Relaxed crystal structures

La2Br3Cl3 (P-6), relaxed in r2SCAN+D3:
{"group": "P-6", "cell": {"a": 7.706, "c": 4.437}, "sites": [["La", "1c", "1/3", "2/3", 0], ["La", "1f", "2/3", "1/3", 0.5], ["Cl", "3j", 0.4074, 0.3213, 0], ["Br", "3k", 0.6373, 0.7226, 0.5]]}

SrLaBrF4 (R3m), relaxed in r2SCAN+D3:
{"group": "R3m", "cell": {"a": 4.165, "c": 24.687}, "sites": [["Br", "3a", 0, 0, 0], ["La", "3a", 0, 0, 0.7583], ["Sr", "3a", 0, 0, 0.2305], ["F", "3a", 0, 0, 0.422], ["F", "3a", 0, 0, 0.1277], ["F", "3a", 0, 0, 0.8507], ["F", "3a", 0, 0, 0.5725]]}

Rb2LaBrF4 (P4/mmm), relaxed in r2SCAN+D3:
{"group": "P4/mmm", "cell": {"a": 4.11, "c": 10.312}, "sites": [["La", "1a", 0, 0, 0], ["F", "4i", 0, 0.5, 0.1283], ["Rb", "2h", 0.5, 0.5, 0.3115], ["Br", "1b", 0, 0, 0.5]]}

La(SO4)Br (R3m), relaxed in r2SCAN+D3:
{"group": "R3m", "cell": {"a": 5.267, "c": 15.023}, "sites": [["La", "3a", 0, 0, 0], ["Br", "3a", 0, 0, 0.1994], ["S", "3a", 0, 0, 0.7471], ["O", "3a", 0, 0, 0.8441], ["O", "9b", 0.8484, 0.1516, 0.7116]]}

LaHBr2 (P63/mmc), relaxed in r2SCAN+D3:
{"group": "P6_3/mmc", "cell": {"a": 4.099, "c": 14.089}, "sites": [["La", "2c", "1/3", "2/3", 0.25], ["Br", "4f", "1/3", "2/3", 0.6116], ["H", "2b", 0, 0, 0.25]]}

LaBr2F (P63/mmc), relaxed in r2SCAN+D3:
{"group": "P6_3/mmc", "cell": {"a": 4.209, "c": 14.095}, "sites": [["La", "2c", "1/3", "2/3", 0.25], ["Br", "4f", "1/3", "2/3", 0.6107], ["F", "2b", 0, 0, 0.25]]}

La2BrClF4 (R3m), relaxed in r2SCAN+D3:
{"group": "R3m", "cell": {"a": 4.166, "c": 31.079}, "sites": [["La", "3a", 0, 0, 0.113], ["La", "3a", 0, 0, 0.8944], ["Br", "3a", 0, 0, 0.715], ["Cl", "3a", 0, 0, 0.2856], ["F", "3a", 0, 0, 0.4521], ["F", "3a", 0, 0, 0.8169], ["F", "3a", 0, 0, 0.1901], ["F", "3a", 0, 0, 0.5554]]}

LaLuBr2F4 (R3m), relaxed in r2SCAN+D3:
{"group": "R3m", "cell": {"a": 4.036, "c": 31.539}, "sites": [["La", "3a", 0, 0, 0.1118], ["Lu", "3a", 0, 0, 0.8871], ["Br", "3a", 0, 0, 0.7138], ["Br", "3a", 0, 0, 0.2804], ["F", "3a", 0, 0, 0.4511], ["F", "3a", 0, 0, 0.8176], ["F", "3a", 0, 0, 0.1878], ["F", "3a", 0, 0, 0.5488]]}

BaLaBrF4 (R3m), relaxed in r2SCAN+D3:
{"group": "R3m", "cell": {"a": 4.269, "c": 25.412}, "sites": [["Br", "3a", 0, 0, 0], ["La", "3a", 0, 0, 0.7554], ["Ba", "3a", 0, 0, 0.2301], ["F", "3a", 0, 0, 0.42], ["F", "3a", 0, 0, 0.1218], ["F", "3a", 0, 0, 0.8445], ["F", "3a", 0, 0, 0.5736]]}
